Relaxed crystal structures

Zr3Co (Cmcm), relaxed in PBE:
{"group": "Cmcm", "cell": {"a": 3.269, "b": 10.754, "c": 9.026}, "sites": [["Zr", "4c", 0, 0.0837, 0.25], ["Zr", "8f", 0, 0.365, 0.0561], ["Co", "4c", 0, 0.7761, 0.25]]}

LiMg2Si (Cmcm), relaxed in PBE:
{"group": "Cmcm", "cell": {"a": 4.233, "b": 9.773, "c": 7.938}, "sites": [["Li", "4c", 0, 0.0619, 0.25], ["Mg", "8f", 0, 0.3542, 0.0611], ["Si", "4c", 0, 0.764, 0.25]]}

Li3Si (P63/mmc), relaxed in PBE:
{"group": "P6_3/mmc", "cell": {"a": 4.389, "c": 7.96}, "sites": [["Li", "2b", 0, 0, 0.25], ["Li", "4f", "1/3", "2/3", 0.583], ["Si", "2c", "1/3", "2/3", 0.25]]}

Li2YSi (Cmcm), relaxed in PBE:
{"group": "Cmcm", "cell": {"a": 4.56, "b": 10.259, "c": 6.284}, "sites": [["Y", "4c", 0, 0.1015, 0.25], ["Li", "8f", 0, 0.3689, 0.0539], ["Si", "4c", 0, 0.813, 0.25]]}

LiCuAl2 (Cmcm), relaxed in PBE:
{"group": "Cmcm", "cell": {"a": 3.998, "b": 8.89, "c": 7.171}, "sites": [["Li", "4c", 0, 0.0652, 0.25], ["Al", "8f", 0, 0.3537, 0.0587], ["Cu", "4c", 0, 0.7756, 0.25]]}

LiAl (P63/mmc), relaxed in PBE:
{"group": "P6_3/mmc", "cell": {"a": 4.455, "c": 7.695}, "sites": [["Li", "2b", 0, 0, 0.25], ["Li", "2c", "1/3", "2/3", 0.25], ["Al", "4f", "1/3", "2/3", 0.5753]]}

YMg2Si (Cmcm), relaxed in PBE:
{"group": "Cmcm", "cell": {"a": 4.145, "b": 10.58, "c": 8.114}, "sites": [["Y", "4c", 0, 0.054, 0.25], ["Mg", "8f", 0, 0.3551, 0.0564], ["Si", "4c", 0, 0.766, 0.25]]}

Sc3Si (Cmcm), relaxed in PBE:
{"group": "Cmcm", "cell": {"a": 3.806, "b": 10.942, "c": 8.385}, "sites": [["Sc", "4c", 0, 0.0641, 0.25], ["Sc", "8f", 0, 0.3602, 0.0568], ["Si", "4c", 0, 0.7515, 0.25]]}

YMg2Al (Cmcm), relaxed in PBE:
{"group": "Cmcm", "cell": {"a": 4.68, "b": 10.89, "c": 7.347}, "sites": [["Y", "4c", 0, 0.0824, 0.25], ["Mg", "8f", 0, 0.3677, 0.0524], ["Al", "4c", 0, 0.7962, 0.25]]}

Li2YAl (Cmcm), relaxed in PBE:
{"group": "Cmcm", "cell": {"a": 4.933, "b": 10.554, "c": 6.322}, "sites": [["Y", "4c", 0, 0.1067, 0.25], ["Li", "8f", 0, 0.3787, 0.0452], ["Al", "4c", 0, 0.814, 0.25]]}

LiYAl2 (Cmcm), relaxed in PBE:
{"group": "Cmcm", "cell": {"a": 4.563, "b": 10.244, "c": 6.825}, "sites": [["Y", "4c", 0, 0.0943, 0.25], ["Al", "8f", 0, 0.3778, 0.056], ["Li", "4c", 0, 0.7991, 0.25]]}
